Relaxed structures: AgNb on amorphous ZrO2

The learned potential PET-MAD made the oxide and the electrode by melting and quenching. DFT then relaxed the atoms toward forces of 0.1 eV/Å.

A periodic stack of oxide and electrode (Ag35Nb34O84Zr42), relaxed in r2SCAN:
195
Lattice="10.5 0 0 0 10.5 0 0 0 26.7514" pbc="T T T"
Zr 1.862 2.567 0.039
Zr 1.898 8.285 0.154
Zr 9.551 0.427 0.269
O 0.304 9.372 0.327
Zr 7.296 2.993 0.537
O 3.174 4.167 0.509
Zr 9.685 5.689 0.507
O 0.9 6.637 0.893
O 3.597 6.676 0.913
O 3.126 1.29 1.074
O 5.669 9.728 1.099
O 0.654 4.062 1.173
O 6.252 7.22 1.28
O 0.552 1.479 1.468
O 5.801 4.431 1.534
O 5.834 1.818 1.581
O 8.523 4.348 1.641
O 2.953 9.208 1.584
O 8.367 9.501 1.653
O 8.405 1.596 1.818
Zr 2.256 5.381 1.914
O 9.004 6.838 2.054
Zr 4.554 8.027 2.301
Zr 6.879 0.142 2.552
Zr 2.122 0.433 2.637
Zr 7.185 5.919 2.642
Zr 10.014 2.81 2.785
Zr 5.199 3.253 3.186
O 3.27 4.273 3.263
Zr 9.312 8.465 3.271
O 0.573 9.506 3.308
O 5.281 6.467 3.439
O 2.772 7.027 3.403
O 3.729 1.788 3.593
O 0.2 4.491 3.729
O 5.565 9.269 3.718
O 1.2 1.905 3.917
O 6.926 4.271 3.93
O 6.187 1.473 4.138
O 7.777 7.245 4.147
O 3.016 9.887 4.154
O 8.046 9.861 4.265
O 9.169 1.915 4.499
O 0.075 7.232 4.763
Zr 4.466 0.464 5.031
Zr 3.926 6.137 4.98
Zr 1.682 8.525 4.997
Zr 2.662 3.175 5.067
O 4.703 4.027 5.21
Zr 6.672 8.335 5.436
Zr 0.095 5.289 5.53
O 2.243 5.169 5.661
Zr 7.619 1.079 5.763
Zr 0.226 1.337 5.815
O 3.321 7.803 5.912
Zr 6.806 4.536 5.99
O 5.859 6.514 6
O 8.741 4.92 6.086
O 1.011 10.008 6.14
O 3.333 1.616 6.18
O 0.877 3.178 6.212
O 6.005 10.21 6.174
O 6.792 2.667 6.583
O 9.182 1.016 6.998
Ag 8.945 8.988 7.369
Ag 2.418 4.764 8.188
Ag 5.121 6.057 8.209
Ag 4.869 3.251 8.461
Ag 10.463 6.969 8.615
Ag 0.995 9.912 8.847
Ag 6.754 10.199 8.772
Ag 3.88 0.565 8.879
Ag 7.532 7.262 8.856
Ag 2.665 7.469 8.934
Ag 10.01 4.217 8.973
Ag 9.181 1.519 9.524
Ag 1.501 2.247 9.607
Ag 7.274 4.545 9.669
Ag 4.956 8.486 9.854
Ag 6.489 1.906 10.359
Ag 8.779 9.243 10.409
Nb 4.358 5.096 10.659
Nb 1.507 5.325 10.761
Nb 0.84 8.205 11.128
Nb 3.841 2.489 11.193
Nb 9.272 6.169 11.2
Ag 6.517 6.748 11.435
Nb 3.089 10.318 11.535
Nb 0.444 0.485 11.687
Nb 9.331 3.512 11.994
Nb 3.373 7.517 12.155
Ag 6.241 9.297 12.179
Ag 8.135 0.826 12.312
Nb 1.36 3.107 12.493
Nb 6.479 4.002 12.466
Nb 5.332 1.453 13.131
Nb 3.589 4.779 13.178
Nb 0.792 6.116 13.255
Nb 9.072 8.597 13.302
Nb 8.337 5.905 13.646
Nb 1.348 9.137 13.704
Nb 2.739 1.515 14.092
Nb 5.596 6.676 14.135
Nb 4.173 9.502 14.084
Nb 10.329 1.043 14.31
Ag 7.879 2.628 14.526
Nb 6.924 10.284 14.822
Ag 10.198 3.991 14.888
Nb 5.197 3.442 15.12
Nb 2.846 7.144 15.162
Nb 2.47 4.28 15.332
Nb 10.273 7.162 15.477
Nb 7.527 5.21 15.968
Nb 7.38 7.92 15.989
Nb 9.611 9.768 15.964
Nb 1.92 9.836 16.224
Nb 4.72 1.02 16.299
Nb 4.832 5.676 16.484
Nb 4.72 8.848 16.631
Ag 1.287 2.101 16.66
Ag 7.967 1.264 17.057
Ag 1.19 5.354 17.54
Ag 9.44 3.566 17.595
Ag 3.52 3.296 17.841
Ag 6.332 3.327 17.825
Ag 8.989 6.309 18.115
Ag 0.625 8.262 18.209
Ag 3.159 7.245 18.296
Ag 3.006 0.263 18.521
Ag 0.047 0.531 18.503
Ag 6.279 7.222 18.485
Ag 8.491 9.179 18.5
Nb 6.018 10.329 18.51
O 6.657 1.245 20.043
O 10.2 6.847 20.205
O 1.459 4.126 20.473
O 5.128 4.841 20.51
O 10.281 1.659 20.591
O 2.905 7.058 20.631
O 5.266 9.619 20.609
O 8.616 3.92 20.692
O 6.865 6.923 20.663
O 3.29 0.612 20.772
Zr 1.757 2.006 20.829
Zr 3.268 5.093 21
Zr 8.341 1.898 21.079
Zr 10.228 5.101 21.23
Zr 3.331 8.966 21.208
Zr 6.907 5.024 21.368
Zr 5.202 1.238 21.577
O 3.526 2.946 21.592
Zr 10.321 8.247 21.65
O 1.323 9.508 21.584
O 8.554 9.214 21.676
Zr 6.548 8.489 21.778
O 6.654 2.873 22.028
O 8.68 6.037 22.424
O 0.708 6.685 22.611
O 4.723 7.861 22.555
O 6.611 0.063 22.657
O 1.574 1.687 22.937
O 0.221 4.109 22.924
O 2.886 5.005 23.006
O 9.027 1.4 23.068
O 3.299 9.776 23.12
O 6.302 5.277 23.28
O 4.856 1.925 23.485
Zr 3.142 3.003 23.698
O 10.274 9.255 23.721
Zr 8.327 10.01 23.707
O 7.36 8.124 23.886
Zr 1.46 10.373 23.896
O 8.273 3.805 24.021
Zr 6.276 3.315 24.132
Zr 1.293 5.637 24.162
Zr 9.978 2.802 24.315
Zr 7.98 5.981 24.34
Zr 4.087 8.313 24.434
O 4.491 4.142 24.92
O 1.48 3.636 25.036
O 2.491 7.015 25.116
O 9.986 5.466 25.21
O 0.453 1.095 25.403
O 3.212 1.72 25.408
O 2.576 9.522 25.447
O 5.291 9.671 25.37
O 5.405 7.07 25.535
O 6.219 1.981 25.804
O 8.126 10.079 25.759
O 6.852 4.623 25.928
O 9.012 2.455 26.224
O 8.268 6.992 26.198
Zr 6.83 8.442 26.392
Zr 4.726 0.796 26.512
Zr 4.883 5.309 26.526

A periodic stack of oxide and electrode (Ag35Nb34O84Zr42), relaxed in r2SCAN:
195
Lattice="10.5 0 0 0 10.5 0 0 0 26.9653" pbc="T T T"
Zr 6.638 8.459 0.15
Zr 4.069 0.022 0.379
Zr 7.978 1.772 0.416
Zr 3.748 3.396 0.61
O 0.338 5.268 0.839
O 7.124 10.456 0.906
O 7.373 3.738 0.952
O 5.905 6.672 1.142
O 1.869 2.651 1.188
Zr 9.889 6.905 1.161
O 9.755 2.71 1.347
O 4.878 8.936 1.325
O 2.26 10.332 1.34
O 4.671 1.619 1.712
O 8.122 8.262 1.662
O 2.259 7.582 1.764
O 4.039 4.883 1.944
O 10.377 0.031 1.965
Zr 4.15 7.229 2.301
O 8.674 5.716 2.464
O 7.794 1.634 2.609
Zr 8.409 9.986 2.595
Zr 0.849 1.934 2.731
Zr 8.282 3.703 2.819
Zr 1.507 9.043 2.965
O 10.255 7.819 3.111
Zr 5.747 1.298 3.513
O 3.497 8.793 3.647
O 6.13 3.421 3.724
O 2.507 2.99 3.809
O 10.094 3.181 3.819
O 6.684 10.021 3.755
Zr 4.004 4.485 3.932
O 5.196 6.381 4.017
O 1.424 0.434 4.058
O 2.651 5.959 4.115
Zr 8.906 6.681 4.25
O 9.212 10.137 4.593
O 8.205 4.673 4.721
O 4.161 0.886 4.764
O 7.619 7.82 5.282
O 1.373 8.602 5.285
O 6.83 1.485 5.453
O 10.303 6.037 5.506
Zr 3.525 9.524 5.521
Zr 2.682 2.24 5.701
O 4.38 3.472 5.693
Zr 6.694 3.565 5.827
Zr 10.117 3.844 5.766
Zr 1.834 6.46 5.806
Zr 5.69 7.133 5.812
Zr 7.474 10.098 5.812
O 0.496 1.966 6.019
Zr 0.281 10.419 5.952
O 1.649 4.32 6.133
O 5.52 9.263 6.115
O 3.656 7.447 6.223
O 2.347 0.302 6.577
O 6.144 5.373 6.552
O 8.485 3.351 6.838
O 9.095 10.272 7.178
Ag 5.774 10.218 8.398
Ag 5.01 4.52 8.512
Ag 7.099 2.269 8.64
Ag 0.31 6.228 8.56
Ag 3.081 6.733 8.593
Ag 2.105 3.954 8.682
Ag 8.474 7.671 8.708
Ag 1.699 0.884 8.768
Ag 4.186 2.003 8.826
Ag 8.079 4.843 8.83
Ag 5.802 7.047 8.969
Ag 10.136 2.618 9.081
Ag 1.099 8.786 9.308
Nb 8.792 10.437 9.45
Ag 3.788 9.104 10.094
Nb 6.689 8.98 10.706
Ag 10.055 4.825 10.776
Nb 5.969 1.253 10.953
Nb 3.578 4.358 11.101
Nb 1.916 6.278 11.055
Nb 6.139 3.992 11.179
Nb 3.004 1.014 11.296
Nb 7.659 6.268 11.255
Nb 9.673 8.283 11.275
Nb 0.352 0.533 11.355
Nb 8.537 2.559 11.351
Nb 4.787 7.026 11.777
Nb 1.262 3.316 12.524
Nb 1.898 8.463 12.466
Nb 8.266 10.487 12.451
Nb 5.288 10.097 12.974
Nb 10.307 6.32 13.143
Nb 4.085 2.64 13.185
Nb 8.255 4.598 13.398
Nb 7.27 7.859 13.398
Nb 6.799 2.195 13.612
Nb 5.507 5.262 13.658
Nb 2.165 0.421 13.811
Nb 2.776 5.596 13.793
Ag 9.795 1.92 13.926
Nb 10.118 9.279 14.006
Nb 4.016 8.191 14.163
Nb 2.086 2.897 14.992
Nb 1.298 7.559 15.333
Nb 7.76 10.323 15.251
Nb 4.896 0.731 15.449
Ag 10.391 4.616 15.364
Ag 8.845 7.148 15.54
Ag 4.787 3.621 15.84
Ag 8.06 3.037 15.994
Nb 5.94 8.66 16.005
Ag 0.361 0.781 16.133
Ag 6.737 5.649 16.217
Nb 2.752 9.593 16.341
Nb 4.099 6.974 16.598
Ag 2.246 4.992 16.965
Ag 9.914 8.959 17.293
Ag 3.231 1.964 17.611
Ag 6.095 1.747 17.819
Ag 0.437 3.089 17.795
Ag 10.076 6.017 17.779
Ag 8.902 1.252 18.018
Ag 7.368 9.542 18.224
Nb 4.428 9.579 18.236
Ag 1.809 7.723 18.276
Ag 7.821 4.338 18.435
Ag 4.795 4.595 18.381
Ag 1.288 0.109 18.649
Ag 6.066 7.064 18.657
O 1.088 3.649 20.175
O 2.307 6.494 20.158
O 4.066 9.624 20.303
O 5.143 3.75 20.511
O 9.672 6.544 20.53
O 8.473 2.309 20.686
O 7.662 8.821 20.684
Zr 0.757 5.463 20.922
Zr 7.933 0.227 21.027
O 10.165 0.257 20.953
Zr 3.607 7.688 21.039
O 6.126 1.139 21.198
Zr 10.408 2.406 21.22
Zr 6.877 3.494 21.45
O 3.102 2.104 21.614
Zr 4.28 0.511 21.807
Zr 8.35 7.253 21.818
Zr 3.687 4.027 21.907
O 4.582 6.217 21.925
O 7.365 5.378 22.082
O 9.961 4.146 22.164
O 2.053 8.37 22.254
O 2.028 5.218 22.52
Zr 0.566 9.9 22.551
O 9.703 8.479 22.767
O 4.565 9.118 22.935
O 5.412 3.938 23.015
O 7.917 0.097 23.1
O 0.086 1.572 23.116
O 6.747 7.855 23.125
O 2.45 0.089 23.236
O 7.75 2.759 23.333
O 4.994 1.111 23.713
Zr 5.831 6.18 23.695
O 9.003 6.416 23.78
O 3.158 3.486 23.969
Zr 8.965 4.418 23.967
Zr 6.308 9.668 24.106
Zr 2.935 8.567 24.225
O 3.815 6.708 24.399
Zr 9.069 1.166 24.53
Zr 2.691 1.618 24.545
Zr 2.157 5.414 24.579
O 0.005 9.938 24.61
Zr 5.81 2.798 24.71
O 1.304 7.367 24.682
O 7.044 4.736 24.806
O 0.302 4.706 24.922
Zr 9.627 7.955 24.932
O 7.874 9.016 25.366
O 7.056 1.432 25.524
O 9.156 3.006 25.619
O 6.085 6.986 25.597
O 1.151 1.727 25.772
O 5.258 9.595 25.821
O 2.622 9.939 25.786
O 4.055 1.781 26.09
O 5.234 4.037 26.303
O 2.463 4.368 26.338
O 9.377 0.62 26.51
O 8.574 6.551 26.565
Zr 0.456 3.602 26.752
Zr 6.791 5.411 26.802
O 0.018 8.427 26.848
Zr 0.729 10.322 26.794

A periodic stack of oxide and electrode (Ag35Nb34O84Zr42), relaxed in r2SCAN:
195
Lattice="10.5 0 0 0 10.5 0 0 0 26.8191" pbc="T T T"
Zr 6.633 6.365 0.041
Zr 8.25 9.537 0.043
O 4.769 10.357 0.001
O 3.968 3.361 0.143
O 8.991 4.472 0.068
Zr 1.712 5.72 0.197
Zr 3.811 8.626 0.18
Zr 7.889 2.672 0.267
O 0.574 1.151 0.484
O 6.021 1.875 0.829
Zr 2.079 2.517 0.776
O 4.897 6.875 0.786
O 8.483 0.857 0.955
O 6.688 4.468 1.095
O 2.468 7.335 1.327
O 6.719 9.176 1.336
O 8.125 6.822 1.4
O 0.174 6.297 1.547
O 1.905 4.33 1.693
O 9.483 9.216 1.826
O 3.567 1.431 1.877
Zr 5.051 3.614 1.861
Zr 9.083 5.109 2.137
Zr 5.488 0.275 2.17
Zr 10.034 0.823 2.297
O 8.907 2.925 2.301
O 4.167 9.136 2.28
Zr 0.747 7.994 2.551
O 1.173 2.138 2.835
Zr 7.757 8.31 2.932
O 1.173 10.005 2.867
O 3.989 4.998 2.975
Zr 4.166 7.089 2.95
O 6.233 6.96 3.156
O 5.694 2.352 3.26
O 7.062 10.289 3.467
Zr 2.612 0.787 3.606
Zr 1.938 4.178 3.839
O 10.385 4.489 3.751
O 9.673 7.527 3.834
O 7.798 4.853 3.87
O 2.192 7.398 3.898
O 9.434 1.022 4.272
O 4.457 0.261 4.417
O 3.162 2.684 4.403
Zr 8.89 3.114 4.467
O 4.562 7.003 4.988
O 7.478 8.278 5.009
Zr 6.556 6.126 5.071
Zr 5.138 2.72 5.231
Zr 7.473 10.488 5.421
O 7.246 2.087 5.477
O 1.975 0.352 5.577
O 2.285 5.07 5.567
O 5.617 4.526 5.75
Zr 2.648 7.019 5.895
Zr 9.353 7.668 5.892
O 10.259 2.766 5.963
Zr 0.18 0.849 6.182
O 9.279 9.801 6.201
O 8.184 6.142 6.352
O 0.746 7.517 6.389
Zr 4.089 10.325 6.41
O 6.051 10.063 6.683
O 4.393 1.782 6.813
O 3.409 8.557 7.003
Ag 7.458 3.299 8.009
Ag 10.379 3.594 8.249
Ag 2.448 4.841 8.204
Ag 4.67 3.007 8.718
Ag 8.953 6.052 8.816
Ag 1.137 7.314 8.799
Ag 9.018 8.924 8.808
Ag 0.737 0.139 8.911
Ag 4.224 6.971 9.037
Ag 6.067 0.196 9.198
Ag 8.733 1.224 9.156
Ag 3.176 9.727 9.538
Ag 2.023 2.443 9.614
Ag 6.394 5.119 9.694
Ag 6.843 7.889 10.014
Ag 9.051 3.774 10.65
Ag 6.593 2.522 10.84
Nb 3.639 4.648 10.86
Nb 0.987 5.224 10.96
Ag 0.16 8.739 10.995
Ag 4.12 1.444 11.205
Ag 0.036 1.375 11.325
Nb 2.651 7.382 11.438
Ag 8.118 10.072 11.437
Ag 5.051 9.381 11.485
Nb 9.002 6.666 11.723
Nb 5.285 6.415 11.95
Nb 1.953 10.166 12.44
Nb 2.134 2.83 12.571
Nb 7.352 4.87 12.703
Ag 8.583 2.057 12.966
Nb 6.121 0.815 13.328
Nb 4.964 3.434 13.42
Nb 0.02 4.143 13.367
Nb 6.99 8.2 13.423
Nb 0.876 7.035 13.495
Nb 2.974 5.277 13.574
Nb 3.867 8.224 13.706
Ag 9.662 9.251 13.824
Nb 3.537 0.769 14.091
Nb 0.657 1.235 14.342
Nb 8.951 6.26 14.575
Nb 5.884 6.307 14.868
Nb 7.376 3.526 15.068
Ag 1.711 9.202 15.199
Nb 7.704 0.51 15.313
Nb 2.624 3.387 15.649
Nb 5.266 9.175 15.703
Nb 5.169 1.641 15.997
Nb 0.649 4.926 15.951
Nb 3.081 6.726 15.955
Nb 7.83 8.335 16.219
Ag 9.717 2.456 16.46
Nb 0.102 7.341 16.567
Nb 5.051 4.47 16.679
Ag 2.386 0.766 16.804
Nb 7.786 5.714 16.941
Ag 10.197 10.148 17.009
Nb 7.17 2.757 17.645
Nb 7.421 0.061 17.868
Nb 5.426 6.948 17.874
Nb 2.698 5.364 18.029
Ag 2.425 8.466 18.048
Ag 1.169 2.869 18.299
Ag 4.655 10.117 18.348
Ag 3.936 2.522 18.422
Ag 10.11 5.252 18.532
Ag 8.801 7.826 18.807
Ag 2.159 0.423 19.405
O 7.62 3.151 19.825
O 7.859 0.301 19.893
O 5.355 6.888 19.938
Zr 6.238 1.621 20.11
O 2.9 5.207 20.17
Zr 4.853 4.973 20.618
O 4.756 2.934 20.849
O 1.205 7.458 20.923
O 7.641 8.337 20.867
O 0.204 3.407 20.967
Zr 5.435 8.615 21.05
O 0.277 10.41 21.007
Zr 1.099 5.515 21.132
O 5.298 0.136 21.254
O 9.436 5.61 21.253
Zr 8.684 3.649 21.436
Zr 8.829 10.031 21.479
O 2.653 0.419 21.824
O 6.883 5.099 21.801
O 3.657 8.285 22.028
Zr 1.617 9.096 21.988
Zr 0.866 1.747 22.13
O 9.143 1.631 22.207
Zr 8.069 6.825 22.205
Zr 4.246 1.573 22.492
O 2.579 2.805 22.483
O 6.462 2.283 22.563
O 9.663 8.354 22.578
O 4.489 5.354 22.696
O 6.178 7.83 22.882
O 1.86 5.504 22.979
O 7.591 10.179 23.098
O 8.285 3.774 23.534
O 0.747 0.224 23.596
O 0.494 3.253 23.736
Zr 6.103 4.21 23.669
Zr 3.529 6.931 23.671
O 1.705 8.039 23.773
Zr 7.87 1.582 23.959
O 8.963 6.239 23.967
O 4.896 0.442 24.121
O 4.362 3.068 24.166
Zr 2.423 3.916 24.249
Zr 10.309 7.719 24.441
Zr 6.144 9.265 24.409
Zr 9.757 4.333 24.967
O 4.461 8.16 25.036
O 6.327 5.498 25.099
O 6.6 2.746 25.286
O 3.018 5.737 25.315
O 7.243 0.217 25.515
O 9.158 2.28 25.472
Zr 1.091 0.21 25.563
O 0.302 6.166 25.626
O 9.905 9.274 25.646
O 2.643 1.564 25.664
O 7.245 8.078 25.722
Zr 4.819 1.701 25.875
O 1.273 3.845 26.07
O 2.059 9.21 26.296

A periodic stack of oxide and electrode (Ag35Nb34O84Zr42), relaxed in r2SCAN:
195
Lattice="10.5 0 0 0 10.5 0 0 0 26.5691" pbc="T T T"
O 4.101 2.472 0.028
Zr 8.431 8.882 0.211
Zr 3.39 7.277 0.327
Zr 6.505 5.609 0.359
O 2.138 0.435 0.52
O 4.445 9.08 0.527
Zr 9.378 3.954 0.599
O 8.037 2.215 0.777
O 0.649 2.642 0.821
O 1.582 8.145 0.92
O 6.986 7.656 1.041
O 0.364 5.122 1.099
O 10.052 10.367 1.123
Zr 5.949 2.206 1.213
O 4.813 6.278 1.397
O 9.471 7.774 1.565
O 2.77 3.922 1.778
O 5.827 4.131 1.795
O 7.49 10.089 1.814
O 8.022 5.249 1.915
O 4.726 0.86 2.069
Zr 1.485 9.797 2.083
Zr 5.585 9.407 2.234
Zr 0.648 6.657 2.279
Zr 8.915 1.099 2.506
O 2.783 6.756 2.559
O 9.408 3.168 2.71
Zr 4.072 5 2.843
Zr 1.143 3.139 2.921
Zr 7.966 7.17 2.947
O 0.647 0.997 3.183
O 6.999 1.97 3.151
O 3.34 9.511 3.154
Zr 7.352 3.994 3.492
O 5.952 7.882 3.476
O 1.247 4.993 3.696
O 0.914 8.49 3.674
O 9.758 6.477 3.765
O 2.978 2.681 4.042
O 5.34 3.913 4.149
Zr 3.853 0.854 4.268
O 5.799 10.4 4.278
O 8.87 0.819 4.528
O 7.293 5.783 4.461
Zr 2.889 7.655 4.492
O 8.26 8.452 4.539
O 3.707 5.731 4.752
O 0.381 2.964 5.04
O 2.32 0.285 5.344
Zr 0.451 0.916 5.344
Zr 7.041 1.313 5.344
Zr 10.086 7.873 5.343
O 7.673 3.352 5.467
Zr 6.314 8.577 5.463
Zr 0.672 4.897 5.642
O 4.295 8.415 5.639
O 1.416 6.931 5.702
Zr 4.106 3.89 5.807
O 4.812 1.798 5.948
O 10.371 9.645 6.133
Zr 7.516 5.34 6.448
O 9.528 5.931 6.354
O 7.009 10.174 6.587
O 2.226 4.281 6.728
O 6.963 7.207 6.784
O 5.585 4.721 6.931
Ag 9.428 0.303 7.804
Ag 4.168 9 7.78
Ag 7.653 2.734 8.022
Nb 4.344 1.53 8.11
Ag 8.213 7.973 8.543
Nb 6.636 0.043 8.658
Nb 2.415 3.581 8.678
Nb 5.038 4.049 8.829
Nb 1.419 1.136 9.123
Ag 3.124 6.333 9.09
Ag 1.898 8.753 9.171
Ag 10.153 3.775 9.287
Ag 0.131 6.516 9.646
Ag 5.636 7.435 9.794
Ag 7.585 4.582 10.139
Ag 9.928 9.318 10.138
Nb 8.777 1.477 10.161
Nb 4.407 10.065 10.268
Nb 6.116 2.067 10.68
Nb 3.504 2.267 10.988
Ag 8.152 7.148 11.094
Nb 4.593 4.949 11.338
Nb 7.23 9.899 11.301
Nb 1.792 4.836 11.412
Nb 0.863 2.274 11.537
Ag 3.06 7.486 11.587
Ag 1.848 10.07 11.638
Nb 9.665 4.924 12.256
Ag 0.207 7.714 12.318
Nb 8.496 2.491 12.595
Nb 5.674 8.021 12.749
Ag 9.761 10.454 12.691
Nb 4.402 0.231 12.825
Nb 7.038 5.378 13.055
Nb 5.704 2.919 13.23
Ag 2.938 3.277 13.644
Nb 4.354 5.798 13.848
Nb 8.129 8.264 13.774
Nb 7.02 0.488 13.884
Ag 1.524 6.048 14.018
Ag 1.595 0.772 14.07
Ag 2.833 8.564 14.088
Nb 0.164 3.472 14.213
Nb 9.312 6.061 14.928
Ag 0.213 8.859 14.905
Nb 8.096 3.456 15.243
Nb 4.254 1.195 15.3
Nb 5.368 9.092 15.254
Nb 9.388 0.957 15.421
Nb 6.666 6.447 15.502
Nb 5.363 3.963 15.613
Ag 2.556 4.566 16.137
Nb 7.951 9.164 16.223
Ag 1.549 2.07 16.439
Ag 3.86 7.154 16.525
Nb 6.611 1.382 16.581
Ag 2.483 9.814 16.629
Ag 1.123 6.879 16.794
Ag 10.36 4.331 17.117
Ag 8.925 6.81 17.647
Ag 10.478 9.268 17.608
Ag 7.173 4.474 17.835
Nb 5.141 9.986 17.773
Ag 4.034 2.275 17.917
Ag 8.893 2.221 18.073
Ag 4.446 5.021 18.062
Ag 6.277 7.476 18.144
Nb 7.957 10.112 18.642
Ag 0.794 1.13 18.771
O 4.029 9.521 19.658
O 1.424 7.843 19.855
O 9.458 9.44 19.916
O 10.497 4.611 19.993
O 7.286 5.427 20.083
Zr 3.099 0.745 20.424
O 3.244 5.774 20.35
O 3.124 2.736 20.469
Zr 1.911 4.265 20.492
O 5.323 7.441 20.484
O 7.435 0.274 20.733
Zr 5.362 5.484 20.73
Zr 3.16 7.846 20.812
O 8.287 2.695 20.948
Zr 5.847 9.454 20.942
Zr 8.841 4.713 21.047
Zr 9.485 0.879 21.095
Zr 10.49 8.161 21.168
O 4.967 0.826 21.385
O 2.098 9.982 21.597
Zr 6.578 1.993 21.889
O 5.882 3.938 21.913
O 9.441 6.636 21.95
O 0.263 2.087 22.084
O 1.745 4.494 22.432
O 4.314 8.741 22.428
O 9.884 9.688 22.407
O 1.791 7.527 22.513
O 6.961 8.676 22.497
O 4.427 6.019 22.811
O 9.006 4.237 23.069
O 7.985 1.025 23.195
Zr 0.332 3.377 23.562
O 6.998 6.085 23.575
Zr 2.411 9.394 23.57
Zr 8.342 9.517 23.741
O 6.041 2.431 23.812
Zr 5.595 7.683 23.842
Zr 2.497 5.931 23.936
Zr 5.497 4.452 23.99
Zr 9.04 6.101 24.127
O 3.745 0.121 24.357
O 0.498 5.372 24.416
O 3.567 4.178 24.464
O 0.948 10.14 24.692
O 3.242 7.807 24.758
O 1.525 2.416 24.946
O 9.256 8.027 24.89
Zr 7.533 1.916 25.128
O 6.8 8.792 25.072
O 9.506 2.731 25.279
O 5.28 6.253 25.423
O 8.749 0.143 25.513
O 6.522 3.786 25.825
Zr 0.294 0.97 25.976
O 8.498 5.457 25.969
O 2.507 5.673 26.085
Zr 4.028 0.442 26.214
O 6.09 0.898 26.183
Zr 2.497 3.614 26.319
